Relaxed structures from a DFT study of F on O's site in LaAlO3 (R-3c)

They can include metastable forms and reference structures, such as a clean host or a free molecule. Learned potentials proposed many of the starting structures, and made any amorphous part.

A periodic cell (Al32FLa32O95, charge +1), relaxed in HSE06:
160
Lattice="0 0 -13.0697 0 -12.3752 4.3566 -10.7172 6.1876 4.3566" pbc="T T T"
O -1.42 -0.615 -11.971
La -2.682 1.542 -11.975
Al -2.678 -1.543 -10.889
O -0.19 -4.632 -9.814
O -1.254 -2.159 -9.787
La -5.356 0 -9.801
O -2.865 0.001 -9.803
La -0.004 0 -9.801
La -8.035 4.597 -9.743
Al -2.678 1.543 -8.714
O -1.422 -8.663 -7.632
O -4.103 -8.359 -7.621
La -5.263 -6.188 -7.623
O -2.523 -6.189 -7.621
La -0.002 -6.188 -7.623
O -4.103 -4.02 -7.627
O -1.422 -3.715 -7.616
O -5.188 -1.558 -7.618
La -8.034 -1.529 -7.63
La -2.682 -1.543 -7.628
O -6.78 0.62 -7.631
O -1.42 0.612 -7.634
O -9.458 0.92 -7.62
O -4.101 0.921 -7.618
O -7.856 3.098 -7.629
O -9.458 5.258 -7.633
Al -2.674 -4.638 -6.531
Al -8.05 -4.549 -6.471
Al -10.714 0 -6.533
Al -5.359 -0.003 -6.532
Al -8.037 4.641 -6.529
O -1.254 -10.214 -5.457
O -3.938 -5.567 -5.455
O -6.625 -5.272 -5.479
La -0.027 -3.106 -5.454
La -2.682 1.549 -5.45
O -3.935 -9.901 -5.438
O -5.538 -7.733 -5.448
La -2.674 -7.741 -5.433
O -0.19 -7.741 -5.436
O -1.257 -5.264 -5.44
O -8.239 -3.07 -5.43
La -5.344 -3.086 -5.438
O -2.854 -3.095 -5.445
O -6.614 -0.93 -5.45
O -1.25 -0.925 -5.445
O -9.294 -0.605 -5.429
O -3.933 -0.625 -5.442
La -8.037 1.546 -5.441
O -5.537 1.547 -5.446
O -9.29 3.717 -5.447
Al -5.362 -6.189 -4.362
Al -2.681 -1.549 -4.357
Al -10.714 3.092 -4.355
Al -5.36 3.093 -4.353
Al -8.04 -1.536 -4.347
La -5.347 -9.286 -3.261
O -2.495 -9.283 -3.264
La -0.004 -9.278 -3.27
O -4.102 -7.116 -3.274
O -6.785 -6.807 -3.267
O -1.42 -6.801 -3.255
O -10.517 -4.638 -3.283
O -5.187 -4.641 -3.278
La -2.68 -4.641 -3.26
O -6.785 -2.479 -3.272
O -1.417 -2.469 -3.275
O -9.464 -2.154 -3.251
O -4.103 -2.173 -3.267
O -7.844 -0.002 -3.264
La -5.354 0 -3.266
O -2.508 -0.002 -3.264
La -0.05 0 -3.266
O -9.464 2.15 -3.284
O -4.103 2.169 -3.268
O -6.785 2.475 -3.263
La -8.033 -4.642 -3.244
O -10.517 4.635 -3.246
Al -2.678 -7.732 -2.174
Al -10.714 -3.093 -2.178
Al -5.36 -3.093 -2.18
Al -8.04 1.535 -2.186
Al -2.681 1.548 -2.176
O -0.186 -10.823 -1.096
O -3.935 -8.658 -1.089
O -6.612 -8.35 -1.082
O -1.256 -8.349 -1.074
O -8.219 -6.186 -1.09
La -5.353 -6.188 -1.088
O -2.865 -6.186 -1.09
La -0.003 -6.188 -1.088
O -6.612 -4.023 -1.092
O -1.255 -4.024 -1.1
O -9.29 -3.715 -1.084
O -3.935 -3.715 -1.085
O -0.187 -1.55 -1.084
La -8.037 -1.546 -1.092
O -5.537 -1.545 -1.091
La -2.682 -1.549 -1.083
O -9.294 0.607 -1.102
O -3.933 0.627 -1.089
O -6.614 0.932 -1.081
O -8.239 3.073 -1.107
La -5.344 3.086 -1.095
Al -8.05 4.549 -0.062
Al -8.037 -4.642 -0.004
Al -2.678 -4.644 -0.002
Al -10.714 0 0
Al -5.359 0.002 -0.001
O -1.417 -9.909 1.097
La -8.033 -7.734 1.067
O -5.187 -7.737 1.106
La -2.68 -7.735 1.084
O -6.785 -5.572 1.088
O -1.42 -5.578 1.077
O -9.458 -5.261 1.098
O -4.102 -5.263 1.096
O -7.856 -3.101 1.099
La -5.347 -3.09 1.085
O -2.495 -3.096 1.092
La -0.004 -3.098 1.093
O -9.458 -0.924 1.085
O -4.101 -0.924 1.083
O -6.78 -0.623 1.096
La -8.033 1.528 1.097
O -10.521 1.562 1.079
O -5.188 1.555 1.09
O -6.803 3.745 1.09
O -9.439 4.066 1.108
Al -10.711 -6.186 2.186
Al -5.362 -6.186 2.185
Al -8.037 -1.541 2.178
Al -10.713 3.1 2.178
Al -5.363 3.097 2.18
La -8.035 -4.598 3.21
O -1.25 -11.448 3.271
O -2.854 -9.278 3.265
La -0.027 -9.269 3.278
O -6.625 -7.1 3.306
O -1.257 -7.109 3.266
O -9.267 -6.776 3.316
O -3.938 -6.806 3.28
O -5.538 -4.639 3.267
La -2.674 -4.634 3.257
O -9.294 -2.469 3.264
O -3.935 -2.472 3.264
O -6.619 -2.17 3.277
O -8.216 0.001 3.266
O -6.619 2.172 3.262
O -9.295 2.471 3.275
Al -2.674 -7.738 4.355
Al -10.713 -3.101 4.359
Al -5.363 -3.098 4.357
Al -8.037 1.541 4.359
F -7.844 -6.189 5.449
O -9.439 -4.069 5.427
O -6.803 -3.748 5.444
O -10.521 -1.565 5.462
O -9.267 -5.597 7.58
Al -10.711 -6.19 8.707

A periodic cell (Al32FLa32O95, charge +1), relaxed in DD-r2SCAN (22.6% exact exchange):
160
Lattice="0 0 -13.0462 0 -12.3347 4.3487 -10.6821 6.1673 4.3487" pbc="T T T"
O -1.4 -0.645 -11.95
La -2.675 1.537 -11.954
Al -2.67 -1.538 -10.869
O -0.15 -4.62 -9.792
O -1.268 -2.186 -9.772
La -5.339 0 -9.784
O -2.817 0 -9.784
La -0.005 0 -9.784
La -8.01 4.584 -9.728
Al -2.67 1.538 -8.699
O -1.402 -8.602 -7.616
O -4.075 -8.361 -7.608
La -5.257 -6.168 -7.609
O -2.55 -6.168 -7.609
La -0.001 -6.168 -7.609
O -4.074 -3.975 -7.611
O -1.402 -3.734 -7.603
O -5.213 -1.554 -7.604
La -8.009 -1.524 -7.616
La -2.675 -1.538 -7.614
O -1.4 0.644 -7.617
O -6.742 0.65 -7.615
O -9.411 0.886 -7.607
O -4.073 0.885 -7.606
O -7.87 3.088 -7.615
O -9.411 5.274 -7.617
Al -2.667 -4.623 -6.52
Al -8.023 -4.539 -6.462
Al -10.68 -0.001 -6.521
Al -5.343 -0.003 -6.52
Al -8.012 4.626 -6.517
O -6.625 -5.296 -5.474
O -1.268 -10.149 -5.446
O -3.941 -9.903 -5.431
O -5.48 -7.711 -5.433
La -2.666 -7.715 -5.425
O -0.15 -7.715 -5.428
O -3.943 -5.517 -5.443
O -1.271 -5.278 -5.432
O -8.169 -3.064 -5.421
La -5.328 -3.076 -5.429
O -2.81 -3.085 -5.434
La -0.025 -3.095 -5.444
O -6.611 -0.893 -5.438
O -1.266 -0.891 -5.435
O -3.94 -0.656 -5.434
O -9.282 -0.639 -5.424
La -8.012 1.54 -5.432
O -5.482 1.542 -5.436
La -2.675 1.544 -5.44
O -9.279 3.736 -5.436
Al -5.345 -6.17 -4.354
Al -8.014 -1.531 -4.34
Al -2.675 -1.544 -4.349
Al -10.681 3.082 -4.346
Al -5.344 3.083 -4.345
La -5.332 -9.255 -3.256
O -2.528 -9.252 -3.26
La -0.006 -9.248 -3.264
O -4.072 -7.057 -3.264
O -6.747 -6.816 -3.261
O -1.399 -6.811 -3.251
O -10.523 -4.622 -3.278
O -5.212 -4.624 -3.275
La -2.673 -4.627 -3.255
O -6.747 -2.435 -3.264
O -1.397 -2.428 -3.267
O -4.074 -2.197 -3.261
O -7.862 -0.001 -3.26
La -5.341 0 -3.26
O -2.537 -0.001 -3.26
La -0.055 0 -3.26
O -9.417 2.179 -3.273
O -4.074 2.195 -3.261
O -6.747 2.434 -3.258
La -8.009 -4.627 -3.239
O -9.417 -2.181 -3.249
O -10.523 4.621 -3.242
Al -2.67 -7.706 -2.17
Al -10.681 -3.083 -2.175
Al -5.344 -3.083 -2.176
Al -8.014 1.531 -2.181
Al -2.675 1.543 -2.172
O -0.15 -10.788 -1.093
O -3.942 -8.597 -1.085
O -6.61 -8.356 -1.082
O -1.27 -8.355 -1.076
O -8.155 -6.167 -1.087
La -5.336 -6.168 -1.086
O -2.817 -6.167 -1.087
La -0.005 -6.168 -1.086
O -6.61 -3.979 -1.09
O -1.27 -3.979 -1.096
O -9.279 -3.736 -1.084
O -3.942 -3.737 -1.086
La -8.012 -1.541 -1.089
O -5.482 -1.542 -1.087
La -2.675 -1.545 -1.081
O -0.15 -1.547 -1.081
O -9.282 0.639 -1.097
O -3.94 0.656 -1.087
O -6.611 0.894 -1.082
O -8.169 3.064 -1.101
La -5.328 3.076 -1.092
Al -8.023 4.538 -0.06
Al -8.012 -4.626 -0.004
Al -2.67 -4.629 -0.002
Al -10.68 0 0
Al -5.343 0.002 -0.001
O -1.397 -9.908 1.094
La -8.009 -7.709 1.066
O -5.212 -7.712 1.104
La -2.673 -7.709 1.083
O -6.747 -5.52 1.088
O -1.399 -5.525 1.079
O -9.411 -5.276 1.095
O -4.072 -5.279 1.091
O -7.87 -3.089 1.095
La -5.332 -3.08 1.084
O -2.528 -3.084 1.089
La -0.006 -3.087 1.091
O -9.411 -0.888 1.085
O -4.073 -0.887 1.085
O -6.742 -0.651 1.093
La -8.009 1.523 1.095
O -10.526 1.558 1.077
O -5.213 1.553 1.084
O -6.764 3.774 1.093
O -9.393 4.023 1.105
Al -10.678 -6.165 2.182
Al -5.345 -6.165 2.181
Al -8.012 -1.537 2.174
Al -10.679 3.09 2.175
La -8.01 -4.585 3.207
O -1.266 -11.443 3.264
O -2.81 -9.249 3.261
La -0.025 -9.24 3.271
O -1.271 -7.057 3.26
O -6.625 -7.039 3.303
O -9.258 -6.787 3.309
O -3.943 -6.818 3.271
O -5.48 -4.623 3.26
La -2.666 -4.62 3.253
O -9.282 -2.431 3.259
O -3.941 -2.431 3.26
O -6.616 -2.196 3.269
O -8.152 0 3.262
O -6.616 2.197 3.256
O -9.282 2.432 3.267
Al -2.667 -7.713 4.347
Al -5.346 -3.089 4.349
Al -10.678 6.165 4.343
Al -10.679 -3.091 4.351
Al -8.012 1.536 4.351
F -7.864 -6.168 5.438
O -9.393 -4.024 5.419
O -6.764 -3.775 5.431
O -10.526 -1.559 5.449
Al -5.346 -9.247 6.525
O -9.258 -5.548 7.566

A periodic cell (Al32FLa32O95, charge +1), relaxed in r2SCAN:
160
Lattice="0 0 -13.1111 0 -12.3986 4.3704 -10.7375 6.1993 4.3704" pbc="T T T"
O -1.414 -0.636 -12.009
La -2.689 1.545 -12.013
Al -2.684 -1.546 -10.923
O -0.166 -4.644 -9.84
O -1.268 -2.186 -9.821
La -5.367 0 -9.832
O -2.845 -0.001 -9.832
La -0.005 0 -9.832
La -8.052 4.609 -9.777
Al -2.684 1.546 -8.742
O -1.417 -8.658 -7.653
La -8.051 -1.531 -7.654
La -2.689 -1.546 -7.652
O -6.784 0.642 -7.652
O -1.414 0.636 -7.654
O -7.897 3.105 -7.654
O -9.467 5.29 -7.654
O -4.103 -8.392 -7.645
La -5.283 -6.2 -7.647
O -2.55 -6.199 -7.648
La -0.002 -6.2 -7.647
O -4.103 -4.007 -7.648
O -1.417 -3.741 -7.64
O -5.226 -1.561 -7.643
O -9.467 0.904 -7.644
O -4.101 0.902 -7.643
Al -2.681 -4.647 -6.552
Al -10.736 -0.001 -6.554
Al -5.371 -0.003 -6.552
Al -8.054 4.65 -6.55
Al -8.065 -4.56 -6.492
O -1.268 -10.214 -5.474
O -3.954 -9.943 -5.459
O -5.523 -7.752 -5.459
La -2.68 -7.756 -5.452
O -0.166 -7.756 -5.453
O -3.957 -5.559 -5.471
O -6.651 -5.31 -5.502
O -1.271 -5.295 -5.46
La -5.356 -3.092 -5.455
O -2.838 -3.102 -5.46
La -0.026 -3.112 -5.471
O -6.638 -0.911 -5.466
O -1.265 -0.908 -5.463
O -9.324 -0.63 -5.451
O -3.953 -0.648 -5.462
La -8.054 1.548 -5.459
O -5.524 1.549 -5.461
La -2.689 1.552 -5.467
O -9.32 3.743 -5.464
O -8.226 -3.079 -5.445
Al -5.373 -6.202 -4.375
Al -2.688 -1.552 -4.371
Al -8.056 -1.539 -4.361
Al -10.736 3.098 -4.368
Al -5.372 3.098 -4.367
La -5.359 -9.303 -3.272
O -2.527 -9.299 -3.277
La -0.006 -9.296 -3.28
O -4.101 -7.105 -3.28
O -6.789 -6.838 -3.277
O -1.413 -6.833 -3.267
La -8.051 -4.65 -3.254
La -2.687 -4.65 -3.271
O -10.564 -4.645 -3.295
O -5.225 -4.647 -3.293
O -6.789 -2.459 -3.279
O -1.411 -2.452 -3.283
O -9.473 -2.179 -3.264
O -4.102 -2.195 -3.277
O -7.888 0 -3.277
La -5.368 0 -3.277
O -2.537 0 -3.277
La -0.053 0 -3.277
O -9.473 2.179 -3.289
O -4.102 2.195 -3.276
O -6.789 2.459 -3.274
O -10.564 4.646 -3.259
Al -2.684 -7.746 -2.181
Al -10.736 -3.099 -2.185
Al -5.372 -3.099 -2.186
Al -8.056 1.538 -2.192
Al -2.688 1.551 -2.183
O -0.164 -10.845 -1.096
O -3.955 -8.655 -1.091
O -6.637 -8.388 -1.088
O -1.27 -8.388 -1.081
O -8.212 -6.2 -1.091
La -5.364 -6.2 -1.092
O -2.845 -6.2 -1.091
La -0.005 -6.2 -1.092
O -6.637 -4.012 -1.096
O -1.27 -4.013 -1.102
O -9.32 -3.744 -1.09
O -3.955 -3.746 -1.093
O -5.524 -1.551 -1.091
La -2.689 -1.553 -1.086
O -0.164 -1.555 -1.085
La -8.054 -1.549 -1.094
O -9.324 0.629 -1.103
O -3.953 0.647 -1.092
O -6.638 0.909 -1.088
O -8.226 3.078 -1.107
La -5.356 3.092 -1.098
Al -8.065 4.56 -0.061
Al -8.054 -4.651 -0.003
Al -2.684 -4.653 -0.002
Al -10.736 0 0
Al -5.371 0.002 -0.001
O -1.411 -9.946 1.1
O -5.225 -7.751 1.108
La -8.051 -7.749 1.071
La -2.687 -7.749 1.088
O -6.789 -5.56 1.094
O -1.414 -5.565 1.084
O -9.467 -5.29 1.102
O -4.101 -5.293 1.098
O -7.897 -3.105 1.1
La -5.359 -3.096 1.089
O -2.527 -3.099 1.093
La -0.006 -3.103 1.097
O -9.467 -0.904 1.091
O -4.101 -0.902 1.091
O -6.784 -0.642 1.099
La -8.051 1.531 1.101
O -10.567 1.566 1.081
O -5.226 1.561 1.089
O -6.806 3.78 1.099
O -9.448 4.055 1.111
Al -10.733 -6.198 2.193
Al -5.373 -6.198 2.192
Al -8.054 -1.545 2.185
Al -10.735 3.106 2.185
Al -5.374 3.104 2.187
La -8.052 -4.609 3.223
O -1.265 -11.492 3.279
O -2.838 -9.298 3.278
La -0.026 -9.288 3.288
O -6.651 -7.09 3.318
O -1.271 -7.105 3.276
O -9.298 -6.812 3.323
O -3.957 -6.841 3.287
O -5.523 -4.648 3.278
La -2.68 -4.644 3.269
O -9.323 -2.457 3.275
O -3.954 -2.457 3.275
O -6.643 -2.196 3.285
O -8.209 -0.001 3.279
O -6.643 2.195 3.272
O -9.323 2.455 3.282
Al -2.681 -7.752 4.369
Al -10.735 -3.107 4.373
Al -5.374 -3.105 4.371
Al -8.054 1.544 4.373
Al -10.733 6.197 4.365
O -9.448 -4.055 5.448
F -7.892 -6.199 5.463
O -6.806 -3.78 5.459
O -10.568 -1.566 5.475
O -9.298 -5.588 7.604
